Relaxed structures: P63/mmc MoTe2(0001) on F-43m BeSe(111)A

4 cells of MoTe2(0001) on 4 of BeSe(111)A, with [2-1-10] along [10-1]; the film is strained by +2.8% and +2.8% in the plane and −1.7% along its normal. The learned potential PET-MAD placed the film on the substrate, for up to three pairs of terminations. DFT then relaxed up to 6 Å on each side of the interface, with the rest of the substrate held and the rest of the film rigid, and the same atoms of each slab alone.

The strained slab of P63/mmc MoTe2(0001) alone (16 Mo and 32 Te atoms), relaxed in r2SCAN+rVV10:
48
Lattice="7.291 0 0 3.6455 6.3142 0 0 0 38.4" pbc="T T F"
Te 0.006 0.01 7.047
Te 3.652 0.01 7.047
Te 1.829 3.167 7.047
Te 5.475 3.167 7.047
Mo 1.828 1.063 8.808
Mo 5.473 1.063 8.808
Mo 3.651 4.221 8.808
Mo 7.296 4.221 8.808
Te 0.006 0.01 10.569
Te 3.651 0.01 10.569
Te 1.829 3.167 10.569
Te 5.474 3.167 10.569
Te 1.833 1.06 13.936
Te 5.479 1.06 13.936
Te 3.656 4.218 13.936
Te 7.302 4.218 13.936
Mo 0.01 0.008 15.704
Mo 3.656 0.008 15.704
Mo 1.833 3.165 15.704
Mo 5.479 3.165 15.704
Te 1.833 1.061 17.47
Te 5.478 1.061 17.47
Te 3.656 4.218 17.47
Te 7.301 4.218 17.47
Te 0.011 0.007 20.93
Te 3.657 0.007 20.93
Te 1.834 3.164 20.93
Te 5.479 3.164 20.93
Mo 1.834 1.06 22.698
Mo 5.479 1.06 22.698
Mo 3.656 4.217 22.698
Mo 7.302 4.217 22.698
Te 0.01 0.009 24.464
Te 3.656 0.009 24.464
Te 1.833 3.166 24.464
Te 5.479 3.166 24.464
Te 1.829 1.059 27.83
Te 5.474 1.059 27.83
Te 3.652 4.216 27.83
Te 7.297 4.216 27.83
Mo 0.005 0.005 29.592
Mo 3.651 0.005 29.592
Mo 1.828 3.162 29.592
Mo 5.473 3.162 29.592
Te 1.829 1.059 31.353
Te 5.475 1.059 31.353
Te 3.652 4.216 31.353
Te 7.297 4.216 31.353

The interface (32 Be, 16 Mo, 32 Se and 32 Te atoms), relaxed in r2SCAN+rVV10:
112
Lattice="7.291 0 0 3.6455 6.3142 0 0 0 64" pbc="T T F"
Se 1.846 1.063 6.813
Se 5.451 1.058 6.808
Se 3.643 4.186 6.807
Be 7.292 1.642 7.735
Be 3.651 2.104 7.676
Be 5.066 5.489 7.735
Be 9.51 5.487 7.733
Se 3.647 2.105 9.909
Se 7.293 2.123 9.884
Se 5.487 5.253 9.886
Se 9.098 5.252 9.882
Be 0 0 10.638
Be 3.647 0.022 10.632
Be 1.843 3.148 10.633
Be 5.451 3.147 10.632
Se 0 0 12.859
Se 3.646 0 12.859
Se 1.823 3.157 12.859
Se 5.468 3.157 12.859
Be 1.823 1.052 13.604
Be 5.468 1.052 13.604
Be 3.646 4.209 13.604
Be 7.291 4.209 13.604
Se 1.823 1.052 15.836
Se 5.468 1.052 15.836
Se 3.646 4.209 15.836
Se 7.291 4.209 15.836
Be 3.646 2.105 16.58
Be 7.291 2.105 16.58
Be 5.468 5.262 16.58
Be 9.114 5.262 16.58
Se 3.646 2.105 18.812
Se 7.291 2.105 18.812
Se 5.468 5.262 18.812
Se 9.114 5.262 18.812
Be 0 0 19.557
Be 3.646 0 19.557
Be 1.823 3.157 19.557
Be 5.468 3.157 19.557
Se 0 0 21.789
Se 3.646 0 21.789
Se 1.823 3.157 21.789
Se 5.468 3.157 21.789
Be 1.823 1.052 22.533
Be 5.468 1.052 22.533
Be 3.646 4.209 22.533
Be 7.291 4.209 22.533
Se 1.819 1.051 24.727
Se 5.465 1.008 24.771
Se 3.604 4.23 24.771
Se 7.325 4.23 24.771
Be 3.654 2.11 25.413
Be 7.275 2.111 25.412
Be 5.464 5.246 25.412
Be 9.11 5.26 25.755
Se 3.652 2.11 27.612
Se 7.27 2.111 27.61
Se 5.461 5.242 27.61
Be 5.461 3.154 27.877
Se 9.106 5.26 28.229
Be 0.233 0.136 28.623
Be 3.396 0.136 28.625
Be 1.815 2.876 28.625
Se 1.813 1.048 30.062
Te 5.415 3.121 32.939
Te 9.061 3.161 32.979
Te 7.272 6.258 32.978
Te 10.853 6.26 32.975
Mo 3.591 2.068 34.705
Mo 7.239 2.068 34.705
Mo 5.416 5.227 34.705
Mo 9.063 5.227 34.771
Te 5.415 3.121 36.459
Te 9.061 3.103 36.486
Te 7.222 6.287 36.486
Te 10.902 6.288 36.486
Te 3.592 2.067 39.906
Te 7.237 2.067 39.906
Te 5.415 5.224 39.906
Te 9.06 5.224 39.906
Mo 5.414 3.119 41.673
Mo 9.06 3.119 41.673
Mo 7.237 6.276 41.673
Mo 10.883 6.276 41.673
Te 3.591 2.066 43.439
Te 7.237 2.066 43.439
Te 5.414 5.223 43.439
Te 9.059 5.223 43.439
Te 5.415 3.12 46.9
Te 9.06 3.12 46.9
Te 7.238 6.277 46.9
Te 10.883 6.277 46.9
Mo 3.592 2.067 48.667
Mo 7.238 2.067 48.667
Mo 5.415 5.224 48.667
Mo 9.06 5.224 48.667
Te 5.414 3.119 50.433
Te 9.06 3.119 50.433
Te 7.237 6.276 50.433
Te 10.883 6.276 50.433
Te 3.587 2.068 53.799
Te 7.233 2.068 53.799
Te 5.41 5.226 53.799
Te 9.056 5.226 53.799
Mo 5.409 3.122 55.561
Mo 9.054 3.122 55.561
Mo 7.232 6.279 55.561
Mo 10.877 6.279 55.561
Te 3.588 2.068 57.322
Te 7.233 2.068 57.322
Te 5.41 5.225 57.322
Te 9.056 5.225 57.322
